Relaxed structures from a DFT study of gaseous CHF=CH; name: 2-fluorovinyl radical

They can include metastable forms and fragments. An ion may have rearranged or come apart. Learned potentials proposed many of the starting structures.

The neutral form of the molecule with SMILES [CH]=CF (2 C, 1 F and 2 H atoms, doublet), relaxed in ωB97X-D3(BJ):
5
pbc="F F F"
C 0.824 -0.361 -0.016
C -0.448 -0.088 -0.017
F -0.929 1.177 0.085
H 1.8 0.09 0.044
H -1.247 -0.817 -0.097

The anion of the molecule with SMILES [CH]=CF (2 C, 1 F and 2 H atoms, charge -1, singlet), relaxed in ωB97X-D3(BJ):
5
pbc="F F F"
C 0.893 -0.569 0.032
C -0.35 -0.172 -0.098
F -0.848 1.2 0.112
H 1.55 0.267 0.328
H -1.245 -0.726 -0.375
